Relaxed structures: Cmcm SrSn(001) on F-43m CuCl(110)

4 cells of SrSn(001) on 6 of CuCl(110), with [1-10] along [1-1-2]; the film is strained by +2.8% and −4.2% in the plane and +0.9% along its normal. The learned potential PET-MAD placed the film on the substrate, for up to three pairs of terminations. DFT then relaxed up to 6 Å on each side of the interface, with the rest of the substrate held and the rest of the film rigid, and the same atoms of each slab alone.

The interface (72 Cl, 72 Cu, 24 Sn and 24 Sr atoms), relaxed in r2SCAN+rVV10:
192
Lattice="3.7683 5.3291 0 -15.0731 10.6583 0 0 0 48" pbc="T T F"
Cl -3.757 3.621 6.678
Cl 0.012 3.621 6.678
Cl -11.293 8.95 6.678
Cl -7.525 8.95 6.678
Cl -3.757 8.95 6.678
Cl -11.293 14.279 6.678
Cu -1.87 2.866 7.744
Cu 1.899 2.866 7.744
Cu -9.406 8.195 7.744
Cu -5.638 8.195 7.744
Cu -1.87 8.195 7.744
Cu -9.406 13.525 7.744
Cu -3.753 4.483 8.716
Cu 0.015 4.483 8.716
Cu -11.29 9.812 8.716
Cu -7.521 9.812 8.716
Cu -3.753 9.812 8.716
Cu -11.29 15.141 8.716
Cl -5.646 6.169 8.818
Cl -1.877 6.169 8.818
Cl 1.891 6.169 8.818
Cl -13.182 11.498 8.818
Cl -9.414 11.498 8.818
Cl -5.646 11.498 8.818
Cu -1.888 2.542 10.285
Cu -9.425 7.871 10.285
Cu -5.656 7.871 10.285
Cu -1.888 7.871 10.285
Cu -13.193 13.2 10.285
Cu -9.425 13.2 10.285
Cl -3.769 3.783 10.851
Cl -0.001 3.783 10.851
Cl -11.306 9.112 10.851
Cl -7.537 9.112 10.851
Cl -3.769 9.112 10.851
Cl -11.306 14.441 10.851
Cu 0 0 12.539
Cl -1.884 1.332 12.539
Cu -7.537 5.329 12.539
Cu -3.768 5.329 12.539
Cu 0 5.329 12.539
Cl -9.421 6.661 12.539
Cl -5.652 6.661 12.539
Cl -1.884 6.661 12.539
Cu -11.305 10.658 12.539
Cu -7.536 10.658 12.539
Cl -13.189 11.991 12.539
Cl -9.421 11.991 12.539
Cu -1.884 2.665 14.423
Cu 1.884 2.665 14.423
Cl -3.768 3.997 14.423
Cl 0 3.997 14.423
Cu -9.421 7.994 14.423
Cu -5.652 7.994 14.423
Cu -1.884 7.994 14.423
Cl -11.305 9.326 14.423
Cl -7.536 9.326 14.423
Cl -3.768 9.326 14.423
Cu -9.421 13.323 14.423
Cl -11.305 14.655 14.423
Cu 0 0 16.307
Cl -1.884 1.332 16.307
Cu -7.537 5.329 16.307
Cu -3.768 5.329 16.307
Cu 0 5.329 16.307
Cl -9.421 6.661 16.307
Cl -5.652 6.661 16.307
Cl -1.884 6.661 16.307
Cu -11.305 10.658 16.307
Cu -7.536 10.658 16.307
Cl -13.189 11.991 16.307
Cl -9.421 11.991 16.307
Cu -1.884 2.665 18.191
Cu 1.884 2.665 18.191
Cl -3.768 3.997 18.191
Cl 0 3.997 18.191
Cu -9.421 7.994 18.191
Cu -5.652 7.994 18.191
Cu -1.884 7.994 18.191
Cl -11.305 9.326 18.191
Cl -7.536 9.326 18.191
Cl -3.768 9.326 18.191
Cu -9.421 13.323 18.191
Cl -11.305 14.655 18.191
Cu 0 0 20.076
Cl -1.884 1.332 20.076
Cu -7.537 5.329 20.076
Cu -3.768 5.329 20.076
Cu 0 5.329 20.076
Cl -9.421 6.661 20.076
Cl -5.652 6.661 20.076
Cl -1.884 6.661 20.076
Cu -11.305 10.658 20.076
Cu -7.536 10.658 20.076
Cl -13.189 11.991 20.076
Cl -9.421 11.991 20.076
Cu -1.884 2.665 21.96
Cu 1.884 2.665 21.96
Cl -3.768 3.997 21.96
Cl 0 3.997 21.96
Cu -9.421 7.994 21.96
Cu -5.652 7.994 21.96
Cu -1.884 7.994 21.96
Cl -11.305 9.326 21.96
Cl -7.536 9.326 21.96
Cl -3.768 9.326 21.96
Cu -9.421 13.323 21.96
Cl -11.305 14.655 21.96
Cu 0.033 5.964 23.395
Cl 2.211 6.411 23.596
Cl -9.474 11.75 23.643
Cl -5.639 6.489 23.789
Cl -2.028 6.608 23.826
Cl -5.936 11.892 23.805
Cu -14.237 10.204 23.865
Cl -13.067 12.172 23.91
Cu -3.605 5.004 24.047
Cu -11.655 10.416 23.951
Cu -7.807 10.108 24.101
Cu -7.667 5.891 24.584
Cu -2.64 2.601 24.764
Cu -9.384 13.594 25.038
Cu -6.354 8.114 25.125
Cu -9.014 8.056 25.312
Cl -0.11 3.788 25.379
Cl -4.157 9.196 25.632
Cu 2.007 2.881 25.845
Cl -4.192 3.728 25.807
Cl -11.169 9.282 25.789
Cl -11.236 14.86 25.842
Cu -0.145 6.095 25.924
Cl -7.623 9.518 26.295
Cl -9.641 12.223 26.944
Cl 1.766 6.36 27.195
Cl -2.044 5.894 27.277
Cl -9.867 7.045 27.72
Cu -4.538 9.197 27.805
Cl -13.287 12.334 27.807
Cl -5.77 6.407 27.868
Cu -0.953 7.908 27.875
Sr -0.571 3.386 28.164
Cu -11.259 11.762 28.558
Sr -12.11 8.673 28.716
Cu -2.434 9.689 29.077
Cu -7.009 10.784 29.171
Cu 0.787 6.553 29.337
Sr -7.747 7.755 29.52
Sr -3.419 6.704 29.639
Sn -9.481 10.793 29.956
Sn -3.978 3.45 30.106
Sn -4.844 9.832 30.192
Sn 1.252 4.715 31.046
Sr -11.978 12.321 31.769
Sn -11.039 15.735 31.967
Sr -1.419 2.853 32.135
Sn -0.841 6.574 32.066
Sn -5.416 7.819 32.241
Sn -10.157 9.096 32.183
Sr -7.162 11.053 32.251
Sr -6.155 4.442 32.377
Sn 0.656 1.464 34.42
Sr 1.466 4.925 34.442
Sr -9.011 14.331 34.355
Sn -4.008 2.856 34.491
Sr -3.24 6.358 34.484
Sr -8.003 7.715 34.466
Sn -5.015 9.554 34.519
Sn -9.753 10.837 34.469
Sr -1.523 2.938 36.769
Sn -0.731 6.368 36.769
Sn -5.441 7.7 36.769
Sn -10.152 9.032 36.769
Sr -2.465 9.6 36.769
Sr -7.175 10.932 36.769
Sr -11.885 12.264 36.769
Sn -11.094 15.694 36.769
Sn 0.644 1.473 39.088
Sr 1.416 4.953 39.098
Sr -3.294 6.285 39.098
Sr -8.005 7.617 39.098
Sn -0.299 8.135 39.088
Sn -5.009 9.467 39.088
Sn -9.719 10.799 39.088
Sr -8.947 14.279 39.098
Sr -1.518 2.879 41.429
Sn -0.748 6.455 41.428
Sn -5.458 7.787 41.428
Sn -10.168 9.119 41.428
Sr -2.46 9.54 41.429
Sr -7.17 10.873 41.429
Sr -11.88 12.205 41.429
Sn -11.11 15.781 41.428

The strained slab of Cmcm SrSn(001) alone (24 Sn and 24 Sr atoms), relaxed in r2SCAN+rVV10:
48
Lattice="3.7683 5.3291 0 -15.0731 10.6583 0 0 0 25.6" pbc="T T F"
Sr 1.385 5.044 6.927
Sr -3.325 6.377 6.927
Sr -8.035 7.709 6.927
Sr -12.746 9.041 6.927
Sn 0.602 1.435 6.966
Sn -0.34 8.096 6.966
Sn -5.05 9.428 6.966
Sn -9.76 10.761 6.966
Sr -1.54 2.962 9.28
Sn -0.782 6.45 9.317
Sn -5.493 7.782 9.317
Sn -10.203 9.114 9.317
Sr -2.482 9.624 9.28
Sr -7.192 10.956 9.28
Sr -11.903 12.288 9.28
Sn -11.145 15.776 9.317
Sn 0.615 1.52 11.64
Sr 1.388 5.02 11.619
Sr -3.322 6.352 11.618
Sr -8.032 7.685 11.619
Sn -0.327 8.182 11.64
Sr -12.743 9.017 11.618
Sn -5.037 9.514 11.64
Sn -9.747 10.846 11.64
Sr -1.564 2.953 13.939
Sn -0.772 6.382 13.939
Sn -5.482 7.714 13.939
Sn -10.193 9.046 13.939
Sr -2.506 9.614 13.939
Sr -7.216 10.946 13.939
Sr -11.927 12.278 13.939
Sn -11.135 15.708 13.939
Sn 0.602 1.487 16.259
Sr 1.375 4.967 16.269
Sr -3.335 6.299 16.269
Sr -8.046 7.632 16.269
Sn -0.34 8.149 16.259
Sn -5.05 9.481 16.259
Sn -9.76 10.813 16.259
Sr -8.988 14.293 16.269
Sr -1.559 2.893 18.6
Sn -0.789 6.469 18.599
Sn -5.499 7.801 18.599
Sn -10.209 9.133 18.599
Sr -2.501 9.554 18.6
Sr -7.211 10.887 18.6
Sr -11.921 12.219 18.6
Sn -11.151 15.795 18.599
